Relaxed structures: Fm-3m Ar(111) on P63/mmc BN(0001)

4 cells of Ar(111) on 9 of BN(0001), with [01-1] along [11-20]; the film is strained by +2.5% and +2.5% in the plane and −2.0% along its normal. The learned potential PET-MAD placed the film on the substrate, for up to three pairs of terminations. DFT then relaxed up to 6 Å on each side of the interface, with the rest of the substrate held and the rest of the film rigid, and the same atoms of each slab alone.

The interface (Ar28B54N54), relaxed in r2SCAN+rVV10:
136
Lattice="7.5069 0 0 -3.7534 6.5011 0 0 0 51.2" pbc="T T F"
N 1.268 0.723 6.514
N 3.77 0.723 6.514
N 6.272 0.723 6.514
B 0.017 1.445 6.515
B 2.519 1.445 6.515
B 5.021 1.445 6.515
N 0.016 2.89 6.514
N 2.519 2.89 6.514
N 5.021 2.89 6.514
B -1.234 3.612 6.515
B 1.268 3.612 6.515
B 3.77 3.612 6.515
N -1.235 5.057 6.514
N 1.268 5.057 6.514
N 3.77 5.057 6.514
B -2.486 5.779 6.515
B 0.017 5.779 6.515
B 2.519 5.779 6.515
B 1.242 0.713 9.838
B 3.744 0.713 9.838
B 6.246 0.713 9.838
N -0.01 1.436 9.838
N 2.493 1.436 9.838
N 4.995 1.436 9.838
B -0.01 2.88 9.838
B 2.493 2.88 9.838
B 4.995 2.88 9.838
N -1.261 3.603 9.838
N 1.241 3.603 9.838
N 3.744 3.603 9.838
B -1.261 5.047 9.838
B 1.242 5.047 9.838
B 3.744 5.047 9.838
N -2.512 5.77 9.838
N -0.01 5.77 9.838
N 2.492 5.77 9.838
N 1.251 0.722 13.206
N 3.753 0.722 13.206
N 6.256 0.722 13.206
B 0 1.445 13.206
B 2.502 1.445 13.206
B 5.005 1.445 13.206
N 0 2.889 13.206
N 2.502 2.889 13.206
N 5.005 2.889 13.206
B -1.251 3.612 13.206
B 1.251 3.612 13.206
B 3.753 3.612 13.206
N -1.251 5.056 13.206
N 1.251 5.056 13.206
N 3.753 5.056 13.206
B -2.502 5.779 13.206
B 0 5.779 13.206
B 2.502 5.779 13.206
B 1.251 0.722 16.442
B 3.753 0.722 16.442
B 6.256 0.722 16.442
N 0 1.445 16.442
N 2.502 1.445 16.442
N 5.005 1.445 16.442
B 0 2.889 16.442
B 2.502 2.889 16.442
B 5.005 2.889 16.442
N -1.251 3.612 16.442
N 1.251 3.612 16.442
N 3.753 3.612 16.442
B -1.251 5.056 16.442
B 1.251 5.056 16.442
B 3.753 5.056 16.442
N -2.502 5.779 16.442
N 0 5.779 16.442
N 2.502 5.779 16.442
N 1.259 0.723 19.801
N 3.761 0.722 19.801
N 6.264 0.723 19.8
B 0.008 1.445 19.802
B 2.51 1.445 19.803
B 5.012 1.445 19.802
N 0.008 2.89 19.8
N 2.51 2.889 19.801
N 5.012 2.89 19.8
B -1.244 3.612 19.802
B 1.259 3.612 19.803
B 3.761 3.612 19.803
N -1.244 5.057 19.802
N 1.259 5.057 19.801
N 3.761 5.057 19.801
B -2.495 5.779 19.803
B 0.008 5.779 19.803
B 2.51 5.78 19.803
B -0.014 2.89 23.15
B 2.488 2.889 23.143
N 1.236 3.611 23.144
N 3.738 3.612 23.145
B 1.237 5.056 23.15
B 1.238 0.722 23.153
B 3.739 0.722 23.153
B 6.242 0.722 23.155
N -0.014 1.445 23.157
N 2.488 1.445 23.15
N 4.99 1.445 23.157
B 4.99 2.89 23.151
N -1.266 3.612 23.155
B -1.266 5.056 23.154
B 3.739 5.056 23.151
N -2.517 5.779 23.158
N -0.015 5.779 23.157
N 2.487 5.778 23.155
Ar 2.526 0.427 26.547
Ar 0.638 3.678 26.542
Ar 4.428 3.671 26.539
Ar 6.285 0.35 26.578
Ar 1.597 2.032 29.667
Ar 5.368 2.027 29.675
Ar -0.273 5.286 29.686
Ar 3.489 5.261 29.691
Ar -0.251 3.063 32.709
Ar 3.502 3.063 32.709
Ar -2.128 6.313 32.709
Ar 1.626 6.313 32.709
Ar -0.251 0.896 35.639
Ar 3.502 0.896 35.639
Ar -2.128 4.146 35.639
Ar 1.626 4.146 35.639
Ar 1.626 1.979 38.568
Ar 5.379 1.979 38.568
Ar -0.251 5.23 38.568
Ar 3.502 5.23 38.568
Ar -0.255 3.02 41.653
Ar 3.499 3.02 41.653
Ar -2.131 6.271 41.653
Ar 1.622 6.271 41.653
Ar -0.254 0.862 44.686
Ar 3.499 0.862 44.686
Ar -2.131 4.112 44.686
Ar 1.622 4.112 44.686

The strained slab of Fm-3m Ar(111) alone (Ar28), relaxed in r2SCAN+rVV10:
28
Lattice="7.5069 0 0 -3.7534 6.5011 0 0 0 32" pbc="T T F"
Ar -0.284 3.161 6.963
Ar 3.463 3.169 6.973
Ar -2.157 6.405 6.979
Ar 1.604 6.41 6.967
Ar 1.605 2.061 9.99
Ar 5.336 2.062 9.988
Ar -0.274 5.307 9.998
Ar 3.456 5.319 10.005
Ar -0.251 3.063 13.061
Ar 3.502 3.063 13.061
Ar -2.128 6.313 13.061
Ar 1.626 6.313 13.061
Ar -0.251 0.896 15.99
Ar 3.502 0.896 15.99
Ar -2.128 4.146 15.99
Ar 1.626 4.146 15.99
Ar 1.626 1.979 18.92
Ar 5.379 1.979 18.92
Ar -0.251 5.23 18.92
Ar 3.502 5.23 18.92
Ar -0.255 3.02 22.005
Ar 3.499 3.02 22.005
Ar -2.131 6.271 22.005
Ar 1.622 6.271 22.005
Ar -0.254 0.862 25.038
Ar 3.499 0.862 25.038
Ar -2.131 4.112 25.038
Ar 1.622 4.112 25.038
